Relaxed structures from a DFT study of interstitial Na at the Si core of the basal 90° Shockley partial in SiC (P63mc)

They can include metastable forms and reference structures, such as a clean host or a free molecule. Learned potentials proposed many of the starting structures, and made any amorphous part.

The defect in the dipole's cell (C448NaSi448, charge +3), relaxed in r2SCAN:
897
Lattice="19.5527 -20.1928 -1.5565 17.7566 20.1928 1.5522 0 0 12.3107" pbc="T T T"
Si 8.975 -2.385 -0.186
C 8.891 -5.503 -0.065
C 17.589 -17.963 -0.013
Si 19.384 -17.339 -0.009
C 19.46 -15.447 -0.011
Si 15.953 -14.787 -0.012
Si 21.251 -14.823 -0.012
C 15.974 -12.901 -0.013
C 21.287 -12.92 -0.014
Si 14.213 -12.266 -0.013
Si 19.517 -12.287 -0.013
Si 24.856 -12.315 -0.021
C 14.207 -10.398 -0.014
C 19.523 -10.394 -0.012
C 24.868 -10.399 -0.015
Si 12.432 -9.786 -0.017
Si 17.745 -9.765 -0.012
Si 23.086 -9.762 -0.013
Si 28.438 -9.772 -0.019
C 12.413 -7.915 -0.021
C 17.722 -7.871 -0.011
C 23.078 -7.846 -0.01
C 28.448 -7.836 -0.013
Si 8.885 -7.349 -0.038
Si 14.171 -7.281 -0.014
Si 19.489 -7.245 -0.01
Si 24.86 -7.215 -0.011
Si 30.246 -7.226 -0.022
C 14.13 -5.405 -0.01
C 19.436 -5.35 -0.007
C 24.833 -5.289 -0.005
C 30.277 -5.303 -0.029
Si 10.645 -4.885 -0.021
Si 5.412 -4.81 -0.023
Si 15.871 -4.748 -0.007
Si 21.196 -4.716 -0.008
Si 26.63 -4.654 0.017
Si 32.104 -4.703 -0.016
C 10.654 -3.055 -0.01
C 5.494 -2.925 -0.02
C 15.772 -2.857 0.002
C 21.082 -2.81 -0.01
C 32.195 -2.793 -0.022
Si 13.983 -2.253 0.003
Si 3.795 -2.237 0.01
Si 19.251 -2.2 -0.004
Si 24.621 -2.182 -0.009
Si 30.435 -2.127 -0.036
C 13.782 -0.366 0.027
C 19.051 -0.312 -0.003
C 36.017 -0.302 -0.006
C 24.303 -0.244 0.001
C 26.595 -2.709 0.071
C 4.058 -0.345 0.071
Si 5.936 0.244 0.122
Si 11.986 0.23 0.07
Si 9.405 0.205 1.201
C 8.074 -3.027 1.361
C 8.969 2.096 1.412
C 20.238 -17.979 1.534
C 22.124 -15.465 1.528
C 16.811 -15.431 1.526
Si 23.925 -14.853 1.521
Si 18.593 -14.805 1.526
C 13.328 -12.88 1.524
C 18.626 -12.911 1.526
C 23.956 -12.939 1.52
Si 16.862 -12.278 1.525
Si 22.182 -12.298 1.524
C 11.551 -10.41 1.522
C 16.862 -10.396 1.525
C 22.193 -10.394 1.526
C 27.543 -10.41 1.521
Si 9.775 -9.803 1.519
Si 15.087 -9.772 1.525
Si 20.41 -9.765 1.527
Si 25.764 -9.763 1.524
C 9.766 -7.942 1.508
C 15.064 -7.891 1.524
C 20.392 -7.862 1.529
C 25.767 -7.832 1.528
Si 11.53 -7.322 1.523
Si 16.824 -7.256 1.528
Si 22.166 -7.236 1.529
Si 27.558 -7.206 1.531
C 6.259 -5.455 1.514
C 11.51 -5.463 1.527
C 16.772 -5.37 1.532
C 22.118 -5.333 1.532
C 27.573 -5.271 1.54
Si 8.031 -4.875 1.455
Si 13.241 -4.786 1.528
Si 18.522 -4.729 1.532
Si 23.889 -4.705 1.533
Si 29.425 -4.706 1.532
C 2.894 -2.87 1.54
C 13.167 -2.896 1.541
C 18.41 -2.832 1.536
C 23.766 -2.791 1.535
C 29.556 -2.805 1.531
Si 6.375 -2.357 1.525
Si 11.394 -2.31 1.525
Si 16.6 -2.216 1.542
Si 21.917 -2.189 1.535
Si 33.145 -2.178 1.53
C 21.683 -0.284 1.533
C 33.386 -0.283 1.515
Si 19.856 0.342 1.54
Si 35.189 0.339 1.531
Si 30.003 0.415 1.538
Si 24.376 0.727 1.529
C 14.38 2.179 1.55
C 19.718 2.228 1.541
C 30.1 2.302 1.545
C 24.901 2.408 1.545
Si 5.187 2.796 1.543
Si 10.751 2.757 1.514
Si 16.145 2.826 1.545
Si 21.445 2.888 1.541
Si 31.887 2.909 1.542
C 5.252 4.698 1.534
C 10.689 4.66 1.53
C 16.067 4.714 1.541
C 21.394 4.757 1.541
C 26.665 4.803 1.548
C 31.929 4.787 1.539
Si 7.059 5.305 1.507
Si 12.468 5.315 1.538
Si 17.832 5.361 1.541
Si 23.137 5.423 1.544
Si 28.428 5.463 1.543
C 7.08 7.229 1.525
C 12.446 7.226 1.539
C 17.8 7.253 1.541
C 23.119 7.289 1.54
C 28.423 7.32 1.538
Si 10.657 7.849 1.536
Si 16.012 7.872 1.541
Si 21.339 7.897 1.54
Si 26.653 7.925 1.54
C 10.662 9.77 1.539
C 16.01 9.766 1.542
C 21.331 9.768 1.539
C 26.645 9.778 1.533
Si 14.233 10.4 1.541
Si 19.559 10.401 1.541
Si 24.869 10.389 1.536
C 14.256 12.308 1.544
C 19.575 12.289 1.542
C 24.868 12.252 1.532
Si 16.047 12.928 1.544
Si 21.351 12.902 1.54
C 16.102 14.824 1.547
C 21.393 14.782 1.541
Si 17.901 15.45 1.548
Si 27.824 -2.234 1.553
Na 26.078 -0.764 1.614
C 11.155 -0.42 1.592
C 1.349 -0.316 1.551
C 16.387 -0.33 1.558
C 28.177 -0.231 1.571
Si 3.159 0.304 1.567
Si 14.56 0.287 1.583
C 3.357 2.195 1.55
Si 26.696 2.942 1.574
C 18.012 17.347 1.554
Si 16.27 17.994 1.551
C 6.747 -0.522 1.757
C 8.278 -0.526 2.471
Si 8.809 -2.356 2.905
Si 8.884 -7.337 3.042
C 8.88 -5.479 3.018
Si 10.618 -4.829 3.048
C 26.596 -2.691 3.046
C 30.83 -0.256 3.028
Si 7.944 2.718 2.971
C 7.956 4.642 3.025
C 17.58 -17.963 3.066
Si 19.377 -17.339 3.069
C 19.456 -15.447 3.066
Si 15.957 -14.778 3.065
Si 21.247 -14.822 3.065
C 15.979 -12.897 3.064
C 21.285 -12.92 3.063
Si 14.213 -12.272 3.065
Si 19.515 -12.288 3.065
Si 24.858 -12.317 3.057
C 14.209 -10.403 3.064
C 19.522 -10.395 3.066
C 24.87 -10.4 3.062
Si 12.435 -9.791 3.06
Si 17.744 -9.766 3.066
Si 23.087 -9.763 3.065
Si 28.437 -9.77 3.063
C 12.419 -7.926 3.056
C 17.721 -7.873 3.067
C 23.079 -7.846 3.067
C 28.448 -7.835 3.072
Si 14.173 -7.282 3.061
Si 19.487 -7.246 3.068
Si 24.862 -7.213 3.068
Si 30.246 -7.225 3.077
C 14.133 -5.406 3.063
C 19.434 -5.352 3.071
C 24.835 -5.287 3.071
C 30.278 -5.304 3.089
Si 5.413 -4.816 3.063
Si 15.871 -4.746 3.071
Si 21.193 -4.718 3.072
Si 32.108 -4.708 3.076
Si 26.631 -4.643 3.069
C 5.499 -2.939 3.072
C 10.576 -2.936 3.055
C 15.769 -2.852 3.079
C 21.075 -2.814 3.074
C 32.207 -2.807 3.084
Si 3.79 -2.247 3.08
Si 13.975 -2.247 3.085
Si 19.247 -2.2 3.077
Si 24.604 -2.193 3.091
Si 30.458 -2.128 3.087
C 13.697 -0.365 3.14
C 3.975 -0.349 3.111
C 19.038 -0.312 3.076
C 36.012 -0.302 3.082
C 24.29 -0.247 3.059
Si 5.769 0.241 3.146
Si 0.517 0.323 3.096
Si 17.229 0.315 3.087
Si 22.417 0.365 3.123
Si 32.59 0.365 3.058
C 6.071 2.131 3.067
C 11.662 2.12 3.085
C 17.065 2.207 3.082
C 22.344 2.256 3.085
C 32.719 2.256 3.075
C 27.539 2.369 3.122
Si 2.496 2.831 3.093
Si 13.448 2.784 3.089
Si 18.81 2.853 3.082
Si 34.501 2.875 3.077
Si 24.053 2.979 3.136
Si 29.295 3.012 3.083
C 13.377 4.682 3.079
C 18.739 4.734 3.08
C 24.027 4.818 3.095
C 29.304 4.853 3.074
Si 9.76 5.277 3.064
Si 15.154 5.337 3.081
Si 20.491 5.385 3.082
Si 25.79 5.443 3.09
Si 31.08 5.445 3.077
C 9.761 7.207 3.074
C 15.124 7.239 3.08
C 20.464 7.266 3.079
C 25.774 7.303 3.078
Si 7.981 7.857 3.068
Si 13.334 7.858 3.08
Si 18.681 7.884 3.079
Si 23.996 7.91 3.079
Si 29.314 7.924 3.078
C 13.336 9.766 3.081
C 18.675 9.767 3.08
C 23.987 9.77 3.075
Si 11.558 10.411 3.08
Si 16.901 10.401 3.081
Si 22.213 10.395 3.078
C 11.575 12.338 3.083
C 16.923 12.298 3.083
C 22.22 12.272 3.078
Si 13.376 12.943 3.083
Si 18.704 12.92 3.082
Si 23.993 12.872 3.071
C 13.422 14.848 3.085
C 18.758 14.809 3.085
Si 20.545 15.429 3.083
Si 15.237 15.463 3.087
C 15.343 17.363 3.089
Si 18.92 17.98 3.094
Si 11.816 0.221 3.187
Si 27.903 0.578 3.403
Si 8.341 0.214 4.292
C 8.06 -3.006 4.495
Si 29.985 0.536 4.477
C 8.798 2.082 4.502
C 20.233 -17.977 4.608
C 22.122 -15.464 4.603
C 16.807 -15.433 4.604
Si 23.923 -14.851 4.596
Si 18.591 -14.808 4.605
C 13.325 -12.889 4.603
C 18.625 -12.912 4.604
C 23.956 -12.938 4.596
Si 16.861 -12.279 4.604
Si 22.182 -12.298 4.601
C 11.552 -10.41 4.599
C 16.861 -10.397 4.605
C 22.193 -10.394 4.603
C 27.542 -10.412 4.598
Si 9.776 -9.804 4.593
Si 15.087 -9.772 4.602
Si 20.41 -9.765 4.604
Si 25.764 -9.762 4.602
C 9.767 -7.945 4.58
C 15.063 -7.89 4.602
C 20.393 -7.861 4.606
C 25.764 -7.832 4.607
Si 11.529 -7.32 4.586
Si 16.823 -7.256 4.606
Si 22.167 -7.234 4.607
Si 27.549 -7.193 4.61
C 6.26 -5.461 4.595
C 11.508 -5.457 4.58
C 16.771 -5.37 4.609
C 22.122 -5.329 4.61
C 27.539 -5.246 4.619
Si 8.023 -4.866 4.554
Si 13.247 -4.797 4.603
Si 18.521 -4.729 4.611
Si 23.896 -4.698 4.618
Si 29.349 -4.621 4.607
C 2.896 -2.864 4.621
C 13.182 -2.917 4.613
C 18.408 -2.833 4.616
C 23.785 -2.786 4.63
C 29.345 -2.632 4.598
Si 11.414 -2.363 4.625
Si 6.38 -2.298 4.608
Si 16.602 -2.216 4.619
Si 21.915 -2.189 4.622
Si 33.148 -2.178 4.615
C 1.362 -0.316 4.645
C 16.4 -0.33 4.626
C 21.637 -0.307 4.628
C 33.366 -0.283 4.613
Si 14.586 0.289 4.641
Si 19.842 0.333 4.624
Si 35.173 0.34 4.621
Si 25.083 0.404 4.617
C 3.371 2.189 4.635
C 14.395 2.181 4.623
C 19.711 2.223 4.62
C 24.956 2.293 4.626
C 30.142 2.383 4.61
Si 10.682 2.684 4.598
Si 5.207 2.781 4.627
Si 16.152 2.828 4.622
Si 21.441 2.882 4.633
Si 31.903 2.94 4.614
C 10.656 4.62 4.609
C 5.259 4.687 4.614
C 16.071 4.716 4.619
C 21.391 4.757 4.619
C 26.666 4.829 4.633
C 31.942 4.807 4.614
Si 7.066 5.292 4.587
Si 12.451 5.295 4.615
Si 17.834 5.363 4.62
Si 23.133 5.434 4.629
Si 28.432 5.455 4.624
C 7.083 7.221 4.603
C 12.438 7.215 4.617
C 17.801 7.254 4.619
C 23.116 7.296 4.619
C 28.428 7.315 4.618
Si 10.655 7.85 4.613
Si 16.013 7.872 4.619
Si 21.337 7.9 4.619
Si 26.655 7.918 4.617
C 10.662 9.771 4.617
C 16.01 9.766 4.619
C 21.33 9.77 4.617
C 26.645 9.773 4.61
Si 14.233 10.402 4.62
Si 19.558 10.401 4.619
Si 24.871 10.39 4.613
C 14.256 12.31 4.622
C 19.574 12.288 4.621
C 24.87 12.256 4.609
Si 16.047 12.929 4.622
Si 21.35 12.901 4.618
C 16.102 14.824 4.625
C 21.392 14.78 4.62
Si 17.901 15.451 4.626
C 18.012 17.349 4.633
Si 16.268 17.994 4.632
Si 27.394 -2.076 4.654
C 6.596 -0.402 4.687
C 26.872 -0.234 4.73
Si 3.186 0.299 4.669
Si 26.674 2.979 4.655
C 11.024 -0.533 4.835
C 9.483 -0.554 5.512
Si 8.975 -2.385 5.969
C 17.579 -17.964 6.142
Si 19.378 -17.34 6.146
C 19.458 -15.448 6.144
Si 15.948 -14.79 6.142
Si 21.249 -14.824 6.143
C 15.973 -12.903 6.142
C 21.286 -12.921 6.141
Si 14.211 -12.27 6.14
Si 19.516 -12.288 6.142
Si 24.856 -12.315 6.134
C 14.206 -10.4 6.14
C 19.523 -10.395 6.143
C 24.868 -10.399 6.14
Si 12.432 -9.786 6.137
Si 17.744 -9.765 6.143
Si 23.086 -9.762 6.142
Si 28.437 -9.77 6.137
C 12.413 -7.915 6.133
C 17.721 -7.873 6.144
C 23.078 -7.846 6.145
C 28.447 -7.835 6.143
Si 8.885 -7.349 6.117
Si 14.171 -7.281 6.141
Si 19.487 -7.246 6.146
Si 24.86 -7.212 6.148
Si 30.241 -7.216 6.137
C 8.892 -5.503 6.09
C 14.13 -5.405 6.146
C 19.433 -5.353 6.149
C 30.266 -5.291 6.133
Si 10.645 -4.885 6.135
Si 5.413 -4.81 6.132
Si 15.871 -4.748 6.149
Si 32.091 -4.696 6.143
C 10.654 -3.055 6.145
C 5.494 -2.925 6.135
C 32.167 -2.785 6.138
Si 30.387 -2.117 6.127
C 24.219 -0.263 6.112
C 30.642 -0.221 6.083
Si 32.507 0.376 6.126
C 11.688 2.122 6.141
Si 7.955 2.722 6.09
C 7.96 4.645 6.124
Si 9.76 5.28 6.143
Si 7.981 7.857 6.145
Si 23.994 12.869 6.15
C 24.832 -5.291 6.154
Si 21.193 -4.718 6.152
Si 26.621 -4.632 6.178
C 15.772 -2.857 6.158
C 21.074 -2.818 6.157
C 26.563 -2.682 6.225
Si 13.984 -2.253 6.159
Si 3.796 -2.237 6.165
Si 19.247 -2.201 6.158
Si 24.64 -2.122 6.179
C 13.783 -0.366 6.183
C 4.059 -0.345 6.227
C 19.034 -0.314 6.167
C 36.005 -0.302 6.158
Si 11.987 0.23 6.226
Si 0.504 0.324 6.171
Si 17.22 0.314 6.173
Si 22.469 0.355 6.15
C 6.102 2.141 6.183
C 17.062 2.205 6.165
C 22.344 2.248 6.152
C 32.702 2.257 6.152
C 27.52 2.351 6.201
Si 2.491 2.834 6.167
Si 13.46 2.796 6.153
Si 18.81 2.849 6.164
Si 24.057 2.947 6.155
Si 34.492 2.872 6.156
Si 29.278 2.955 6.163
C 13.382 4.689 6.155
C 18.738 4.732 6.159
C 24.028 4.806 6.152
C 29.297 4.819 6.16
Si 15.156 5.341 6.156
Si 20.492 5.383 6.161
Si 31.071 5.431 6.155
Si 25.783 5.45 6.167
C 9.761 7.209 6.151
C 15.126 7.241 6.157
C 20.464 7.265 6.157
C 25.772 7.309 6.158
Si 13.335 7.858 6.155
Si 18.681 7.884 6.158
Si 23.995 7.913 6.158
Si 29.316 7.926 6.154
C 13.338 9.764 6.157
C 18.675 9.767 6.158
C 23.986 9.772 6.153
Si 11.56 10.406 6.158
Si 16.9 10.401 6.159
Si 22.213 10.396 6.156
C 11.581 12.326 6.164
C 16.922 12.299 6.161
C 22.22 12.271 6.156
Si 13.378 12.942 6.164
Si 18.704 12.921 6.16
C 13.426 14.845 6.169
C 18.758 14.81 6.164
Si 20.545 15.432 6.162
Si 15.237 15.463 6.167
C 15.345 17.363 6.172
Si 18.921 17.981 6.176
Si 5.937 0.244 6.278
Si 27.164 0.543 6.48
Si 9.405 0.205 7.356
C 8.074 -3.027 7.517
Si 8.032 -4.875 7.61
Si 25.07 0.539 7.555
C 8.969 2.095 7.567
C 20.236 -17.979 7.687
C 22.123 -15.465 7.683
C 16.81 -15.43 7.681
Si 23.924 -14.853 7.676
Si 18.592 -14.806 7.681
C 13.328 -12.881 7.68
C 18.626 -12.911 7.681
C 23.956 -12.939 7.675
Si 16.862 -12.278 7.679
Si 22.182 -12.298 7.679
C 11.551 -10.408 7.677
C 16.862 -10.396 7.68
C 22.193 -10.395 7.681
C 27.543 -10.411 7.675
Si 9.775 -9.802 7.674
Si 15.087 -9.773 7.679
Si 20.41 -9.765 7.682
Si 25.764 -9.764 7.679
C 9.766 -7.942 7.663
C 15.064 -7.892 7.679
C 20.393 -7.862 7.684
C 25.765 -7.836 7.684
Si 11.53 -7.322 7.678
Si 16.823 -7.257 7.683
Si 22.167 -7.234 7.685
Si 27.553 -7.202 7.684
C 6.26 -5.455 7.669
C 11.51 -5.463 7.683
C 16.771 -5.371 7.687
C 22.119 -5.333 7.688
C 27.56 -5.273 7.693
Si 13.241 -4.786 7.684
Si 18.521 -4.73 7.689
Si 23.89 -4.686 7.69
Si 29.39 -4.668 7.685
C 2.894 -2.87 7.696
C 13.167 -2.896 7.697
C 18.407 -2.835 7.695
C 23.773 -2.782 7.695
C 29.454 -2.762 7.687
Si 6.376 -2.357 7.68
Si 11.394 -2.31 7.681
Si 16.6 -2.217 7.7
Si 21.929 -2.181 7.693
Si 33.119 -2.176 7.684
Si 27.664 -2.117 7.737
C 11.155 -0.421 7.747
C 1.349 -0.316 7.706
C 16.384 -0.331 7.719
C 21.682 -0.295 7.695
C 33.33 -0.279 7.673
Si 3.159 0.303 7.722
Si 14.56 0.286 7.741
Si 19.876 0.332 7.701
Si 35.16 0.341 7.688
Si 29.932 0.408 7.669
C 3.357 2.195 7.705
C 14.379 2.179 7.706
C 19.722 2.223 7.698
C 30.089 2.29 7.701
C 24.917 2.387 7.699
Si 5.187 2.796 7.699
Si 10.751 2.757 7.67
Si 16.145 2.825 7.702
Si 21.457 2.875 7.694
Si 31.872 2.903 7.693
Si 26.666 3.004 7.722
C 5.252 4.697 7.69
C 10.689 4.66 7.685
C 16.066 4.714 7.697
C 21.396 4.753 7.697
C 26.67 4.847 7.715
C 31.924 4.782 7.694
Si 7.059 5.305 7.662
Si 12.468 5.315 7.694
Si 17.831 5.361 7.697
Si 23.142 5.416 7.699
Si 28.433 5.466 7.693
C 7.08 7.229 7.68
C 12.446 7.226 7.695
C 17.799 7.253 7.697
C 23.12 7.287 7.696
C 28.429 7.323 7.692
Si 10.656 7.849 7.692
Si 16.012 7.872 7.697
Si 21.34 7.896 7.696
Si 26.655 7.924 7.694
C 10.661 9.77 7.696
C 16.01 9.766 7.698
C 21.331 9.768 7.695
C 26.646 9.778 7.688
Si 14.233 10.4 7.698
Si 19.559 10.4 7.696
Si 24.87 10.39 7.691
C 14.256 12.309 7.702
C 19.576 12.288 7.698
C 24.868 12.252 7.687
Si 16.047 12.929 7.701
Si 21.351 12.902 7.695
C 16.101 14.825 7.705
C 21.393 14.782 7.697
Si 17.9 15.451 7.704
C 18.009 17.348 7.712
Si 16.265 17.994 7.71
C 28.162 -0.246 7.844
C 6.748 -0.522 7.913
C 8.279 -0.526 8.626
Si 8.809 -2.356 9.06
Si 7.944 2.718 9.126
C 17.582 -17.962 9.219
Si 19.378 -17.338 9.223
C 19.457 -15.446 9.221
Si 15.962 -14.774 9.22
Si 21.248 -14.822 9.22
C 15.981 -12.893 9.22
C 21.285 -12.92 9.219
Si 14.215 -12.268 9.219
Si 19.516 -12.287 9.22
Si 24.858 -12.317 9.212
C 14.209 -10.401 9.219
C 19.522 -10.395 9.221
C 24.869 -10.401 9.217
Si 12.434 -9.79 9.216
Si 17.744 -9.766 9.22
Si 23.087 -9.763 9.22
Si 28.437 -9.77 9.216
C 12.419 -7.925 9.212
C 17.721 -7.873 9.222
C 23.078 -7.847 9.223
C 28.447 -7.835 9.224
Si 8.884 -7.336 9.198
Si 14.173 -7.282 9.217
Si 19.488 -7.246 9.223
Si 24.86 -7.214 9.222
Si 30.241 -7.217 9.227
C 8.88 -5.479 9.173
C 14.133 -5.406 9.219
C 19.434 -5.353 9.227
C 24.833 -5.294 9.223
C 30.267 -5.291 9.237
Si 5.413 -4.816 9.218
Si 10.618 -4.829 9.203
Si 15.87 -4.747 9.226
Si 21.194 -4.717 9.225
Si 32.094 -4.699 9.228
Si 26.623 -4.645 9.217
C 5.5 -2.939 9.227
C 10.576 -2.936 9.211
C 15.767 -2.854 9.235
C 21.076 -2.819 9.228
C 32.176 -2.792 9.235
C 26.57 -2.704 9.208
Si 3.791 -2.247 9.235
Si 13.974 -2.247 9.241
Si 19.251 -2.203 9.232
Si 24.683 -2.123 9.192
Si 30.405 -2.121 9.231
C 19.044 -0.316 9.233
C 36.005 -0.301 9.229
C 24.404 -0.231 9.168
C 30.743 -0.231 9.216
Si 0.514 0.323 9.247
Si 17.234 0.314 9.244
Si 22.547 0.367 9.195
Si 32.549 0.376 9.229
C 6.071 2.131 9.222
C 11.661 2.12 9.241
C 17.068 2.206 9.238
C 22.356 2.249 9.235
C 32.711 2.261 9.231
Si 2.495 2.831 9.247
Si 13.448 2.784 9.245
Si 18.814 2.85 9.232
Si 24.065 2.946 9.239
Si 34.497 2.876 9.231
Si 29.302 3.006 9.233
C 7.956 4.641 9.18
C 13.377 4.682 9.235
C 18.74 4.733 9.235
C 24.032 4.806 9.247
C 29.304 4.848 9.232
Si 9.76 5.277 9.219
Si 15.153 5.338 9.237
Si 20.493 5.383 9.232
Si 31.081 5.444 9.232
Si 25.782 5.459 9.245
C 9.76 7.207 9.229
C 15.123 7.24 9.236
C 20.464 7.265 9.234
C 25.772 7.315 9.237
Si 7.981 7.857 9.223
Si 13.334 7.859 9.235
Si 18.681 7.884 9.234
Si 23.995 7.915 9.233
Si 29.316 7.928 9.231
C 13.335 9.767 9.237
C 18.675 9.767 9.235
C 23.986 9.774 9.23
Si 11.557 10.413 9.235
Si 16.901 10.401 9.236
Si 22.212 10.397 9.233
C 11.573 12.342 9.238
C 16.923 12.298 9.238
C 22.22 12.273 9.233
Si 13.373 12.948 9.238
Si 18.705 12.92 9.238
Si 23.993 12.873 9.226
C 18.759 14.809 9.241
C 13.415 14.853 9.241
Si 20.545 15.429 9.238
Si 15.23 15.467 9.242
C 15.327 17.369 9.245
Si 18.92 17.98 9.25
C 13.695 -0.366 9.296
C 3.976 -0.349 9.265
Si 5.77 0.241 9.301
Si 11.815 0.22 9.343
C 27.538 2.367 9.276
Si 27.78 0.56 9.477
Si 8.341 0.214 10.448
Si 9.775 -9.803 10.749
C 9.767 -7.944 10.736
Si 11.529 -7.319 10.742
C 11.508 -5.457 10.736
Si 8.023 -4.866 10.709
C 8.06 -3.006 10.65
C 23.807 -2.768 10.746
C 21.701 -0.303 10.728
Si 29.999 0.568 10.746
C 8.797 2.082 10.657
Si 7.066 5.292 10.742
C 20.236 -17.977 10.762
C 22.123 -15.463 10.758
C 16.812 -15.43 10.76
Si 23.924 -14.851 10.751
Si 18.594 -14.805 10.761
C 13.328 -12.879 10.759
C 18.627 -12.911 10.76
C 23.956 -12.938 10.751
Si 16.863 -12.276 10.76
Si 22.182 -12.298 10.757
C 11.551 -10.409 10.755
C 16.862 -10.395 10.76
C 22.193 -10.394 10.759
C 27.542 -10.412 10.752
Si 15.087 -9.771 10.758
Si 20.411 -9.764 10.76
Si 25.764 -9.764 10.756
C 15.063 -7.889 10.758
C 20.394 -7.86 10.762
C 25.764 -7.834 10.761
Si 16.823 -7.256 10.761
Si 22.17 -7.232 10.762
Si 27.55 -7.198 10.762
C 6.26 -5.461 10.751
C 16.771 -5.371 10.764
C 22.127 -5.325 10.764
C 27.541 -5.254 10.77
Si 13.247 -4.797 10.758
Si 18.521 -4.73 10.766
Si 23.903 -4.691 10.757
Si 29.35 -4.628 10.763
C 2.896 -2.865 10.775
C 13.181 -2.918 10.769
C 18.408 -2.834 10.77
C 29.344 -2.632 10.769
Si 11.413 -2.363 10.781
Si 6.38 -2.298 10.763
Si 16.602 -2.218 10.773
Si 21.935 -2.19 10.755
Si 33.149 -2.175 10.759
Si 27.393 -2.116 10.787
C 6.596 -0.402 10.842
C 1.364 -0.316 10.795
C 16.401 -0.331 10.78
C 26.849 -0.268 10.848
C 33.37 -0.28 10.759
Si 3.187 0.299 10.821
Si 14.586 0.288 10.796
Si 19.871 0.334 10.758
Si 35.177 0.341 10.769
Si 25.11 0.42 10.758
C 3.372 2.189 10.789
C 14.396 2.181 10.778
C 19.719 2.222 10.773
C 24.966 2.303 10.778
C 30.156 2.406 10.775
Si 10.681 2.684 10.753
Si 5.207 2.782 10.782
Si 16.153 2.829 10.775
Si 21.448 2.88 10.758
Si 26.676 3.002 10.79
Si 31.917 2.952 10.77
C 10.656 4.619 10.765
C 5.259 4.688 10.77
C 16.071 4.716 10.774
C 21.394 4.755 10.773
C 26.668 4.842 10.784
C 31.947 4.816 10.773
Si 12.451 5.295 10.771
Si 17.834 5.363 10.773
Si 23.134 5.435 10.767
Si 28.434 5.466 10.774
C 7.083 7.221 10.758
C 12.438 7.215 10.772
C 17.801 7.254 10.773
C 23.116 7.297 10.772
C 28.429 7.322 10.771
Si 10.654 7.85 10.768
Si 16.013 7.872 10.773
Si 21.337 7.9 10.772
Si 26.655 7.924 10.773
C 10.661 9.77 10.771
C 16.01 9.766 10.774
C 21.33 9.771 10.772
C 26.645 9.777 10.766
Si 14.233 10.402 10.774
Si 19.558 10.401 10.774
Si 24.87 10.391 10.768
C 14.256 12.311 10.775
C 19.575 12.288 10.776
C 24.869 12.257 10.764
Si 16.047 12.93 10.776
Si 21.35 12.901 10.773
C 16.101 14.826 10.778
C 21.393 14.78 10.775
Si 17.9 15.452 10.78
C 18.009 17.35 10.786
Si 16.264 17.995 10.783
C 11.023 -0.534 10.99
C 9.483 -0.554 11.668
Si 27.797 0.569 12.197
Si 7.955 2.722 12.245
C 30.733 -0.231 12.282
Si 0.51 0.325 12.322
Si 17.224 0.315 12.321
Si 22.429 0.366 12.261
Si 32.564 0.378 12.293
C 6.102 2.141 12.338
C 11.688 2.122 12.296
C 17.065 2.206 12.317
C 22.349 2.256 12.308
C 32.715 2.262 12.309
C 27.549 2.366 12.317
Si 2.493 2.835 12.321
Si 13.46 2.796 12.308
Si 18.811 2.851 12.311
Si 34.503 2.876 12.313
Si 24.056 2.985 12.266
Si 29.315 3.011 12.32
C 7.96 4.645 12.28
C 13.382 4.689 12.31
C 18.74 4.732 12.312
C 24.027 4.822 12.304
C 29.305 4.85 12.318
Si 9.76 5.28 12.299
Si 15.156 5.341 12.311
Si 20.492 5.384 12.311
Si 31.083 5.447 12.313
Si 25.788 5.451 12.321
C 9.761 7.209 12.306
C 15.126 7.241 12.312
C 20.464 7.266 12.312
C 25.774 7.308 12.315
Si 7.981 7.857 12.3
Si 13.335 7.858 12.309
Si 18.681 7.884 12.313
Si 23.995 7.912 12.311
Si 29.315 7.927 12.311
C 13.338 9.764 12.311
C 18.675 9.767 12.313
C 23.987 9.772 12.308
Si 11.56 10.406 12.31
Si 16.9 10.401 12.314
Si 22.213 10.396 12.31
C 11.581 12.327 12.313
C 16.922 12.299 12.315
C 22.22 12.271 12.311
Si 13.378 12.942 12.315
Si 18.704 12.921 12.315
Si 23.994 12.87 12.305
C 13.426 14.847 12.316
C 18.758 14.81 12.317
Si 20.545 15.432 12.317
Si 15.237 15.464 12.318
C 15.345 17.365 12.321
Si 18.921 17.981 12.329
